Relaxed point defects in CuAu8 (I4/mmm)

Each is one defect in a periodic cell, named by the atoms that it adds and removes. Nearby atoms may have rearranged, and its site needn't be the most stable one. Unless it was free, the lattice is the bulk crystal's, which may come from another functional.

One Au vacancy (Au47Cu6), relaxed in r2SCAN:
53
Lattice="8.6683 0 -4.0569 8.6683 -8.6683 -8.1138 0 0 -12.1707" pbc="T T T"
Au 11.515 -8.627 -20.287
Au 14.447 -8.623 -20.29
Au 14.215 -5.673 -20.287
Au 10.077 -7.254 -18.287
Au 15.89 -7.237 -18.28
Au 12.939 -7.136 -18.299
Au 10.203 -4.399 -18.298
Au 7.239 -7.232 -18.246
Au 14.488 -8.665 -16.224
Au 8.668 -5.82 -16.238
Au 11.596 -5.757 -16.222
Au 14.402 -5.736 -16.226
Au 11.607 -2.95 -16.237
Au 8.676 -2.846 -16.228
Au 10.041 -7.296 -14.199
Au 12.998 -7.195 -14.194
Cu 4.344 -4.332 -14.163
Au 7.172 -4.345 -14.218
Au 10.141 -4.339 -14.204
Au 4.321 -1.482 -14.212
Au 7.265 -1.374 -14.185
Au 14.491 -8.66 -12.17
Au 8.665 -5.823 -12.167
Au 11.58 -5.74 -12.176
Au 14.387 -5.73 -12.161
Au 5.754 -2.91 -12.161
Au 11.601 -2.935 -12.172
Au 8.671 -2.848 -12.174
Cu 8.651 -0.005 -12.163
Au 1.411 -1.399 -10.151
Au 7.269 -7.257 -10.134
Au 10.083 -7.26 -10.112
Au 12.938 -7.133 -10.1
Au 10.201 -4.397 -10.099
Cu 4.336 -4.332 -10.142
Au 7.201 -4.335 -10.138
Au 4.333 -1.467 -10.147
Au 7.284 -1.384 -10.142
Au 10.1 -1.446 -10.119
Cu 8.683 -8.654 -8.114
Au 8.709 -5.821 -8.112
Au 11.663 -3.121 -8.111
Au 5.758 -2.914 -8.123
Au 8.713 -2.89 -8.108
Au 2.846 -0.003 -8.117
Cu 8.663 -0.017 -8.121
Cu 4.336 -4.324 -6.121
Au 7.186 -4.347 -6.073
Au 4.323 -1.496 -6.067
Au 7.294 -1.403 -6.099
Au 5.766 -2.903 -4.057
Au 2.849 0 -4.047
Au 1.436 -1.429 -2.038

One Cu vacancy (Au48Cu5), relaxed in r2SCAN:
53
Lattice="8.6683 0 -4.0569 8.6683 -8.6683 -8.1138 0 0 -12.1707" pbc="T T T"
Au 7.272 -7.272 -18.265
Au 10.066 -7.27 -18.264
Au 12.999 -7.192 -18.258
Au 10.148 -4.333 -18.258
Au 11.515 -8.666 -16.231
Au 8.668 -5.832 -16.233
Au 5.722 -5.722 -16.219
Au 11.606 -5.725 -16.221
Au 8.67 -2.84 -16.228
Au 7.267 -7.267 -14.2
Au 10.073 -7.264 -14.199
Au 13.008 -7.188 -14.2
Cu 4.332 -4.332 -14.199
Au 7.192 -4.331 -14.201
Au 10.148 -4.329 -14.199
Au 4.333 -1.48 -14.201
Au 7.27 -1.398 -14.207
Au 14.497 -8.667 -12.17
Au 8.671 -5.821 -12.167
Au 5.736 -5.736 -12.181
Au 11.612 -5.731 -12.178
Au 2.913 -2.913 -12.175
Au 5.725 -2.937 -12.164
Au 8.666 -2.847 -12.175
Au 2.84 -0.001 -12.171
Au 5.832 0.001 -12.176
Cu 8.664 -8.664 -12.145
Au 7.274 -7.274 -10.136
Au 10.066 -7.271 -10.134
Au 13.003 -7.188 -10.14
Cu 4.334 -4.334 -10.142
Au 7.188 -4.34 -10.143
Au 10.144 -4.338 -10.141
Au 4.329 -1.48 -10.142
Au 1.394 -1.394 -10.149
Au 7.264 -1.404 -10.142
Au 5.755 -5.755 -8.109
Au 8.667 -5.829 -8.113
Au 11.581 -5.756 -8.114
Au 2.933 -2.933 -8.103
Au 5.731 -2.944 -8.121
Au 8.669 -2.836 -8.109
Cu 0.005 -0.005 -8.139
Au 5.821 -0.002 -8.11
Cu 4.337 -4.337 -6.085
Au 7.188 -4.335 -6.084
Au 4.338 -1.476 -6.084
Au 1.402 -1.402 -6.084
Au 7.271 -1.398 -6.077
Au 2.946 -2.946 -4.065
Au 5.756 -2.912 -4.057
Au 2.836 -0.001 -4.052
Au 1.397 -1.397 -2.019
